Trigonal Ba2Sr2Ir2O9 from first principles

This crystal was built from Ba4Ir2O9 (P-3m1; itself a constructed crystal) by replacing 50% of the Ba by Sr in an ordered pattern.

How was it computed?
The geometry is from r2SCAN (VASP, 520 eV cutoff) under symmetry constraints. Values from PBEsol (VASP) and the machine-learned potential MACE-MPA-0 follow a separate relaxation.

Computing times, on virtual CPUs of a shared AMD EPYC server
Method | k-points | One run
r2SCAN (VASP) | 7×7×4 | not given
r2SCAN (GPAW) | 7×7×4 | 14 min on 8 CPUs
PBEsol (VASP) | 7×7×4 | not given
v2-sregTM (VASP) | 7×7×4 | not given
HSE06 (VASP) | 4×4×2 | not given
MACE-MPA-0 | n/a | under 1 s on 1 CPU
One run is the wall time to compute the 15-atom cell from scratch, at fixed geometry with those k-points, plus any analysis of its bands, orbitals and charges, which differs between methods.

A machine-learned potential finds that this structure, once disturbed, distorts and gains at least 14 meV per atom. The density of states is a broadened average over interpolated bands, and can be 20% or more from the value at the Fermi level itself. Bulk Ba2Sr2Ir2O9 was computed with parallel spins. At its relaxed geometry under PBEsol, one antiparallel start ends about 75 meV per magnetic atom higher, and no other order was tried.

Where are the atoms?
The crystal is trigonal, P-3m1 (No. 164), with a = 5.745 Å, c = 8.337 Å. Its sites are O 3e (0, 1/2, 0), 6i (0.3497, 0.1748, 0.275); Ba 1a (0, 0, 0), 1b (0, 0, 1/2); Sr 2d (1/3, 2/3, 0.241); Ir 2d (2/3, 1/3, 0.147).

What does the calculation predict?
Formation energy (eV/atom): r2SCAN gives −2.055, PBEsol gives −1.929, MACE-MPA-0 gives −1.964
Spin moment per atom (μB): r2SCAN gives 0.27, PBEsol gives 0.26
Volume per atom (Å³): r2SCAN gives 15.89, PBEsol gives 15.53, MACE-MPA-0 gives 16.68
Bulk modulus (GPa): MACE-MPA-0 gives 75
Density of states within 0.4 eV of E_F (states/eV per atom): r2SCAN gives 0.29, PBEsol gives 0.48

It has no band gap in r2SCAN, and the states at the Fermi level are mainly Ir d and O p.

What is known of its stability?
At 0 K, MACE-MPA-0 finds it unstable, with imaginary vibration at the zone centre (down to 141i cm⁻¹).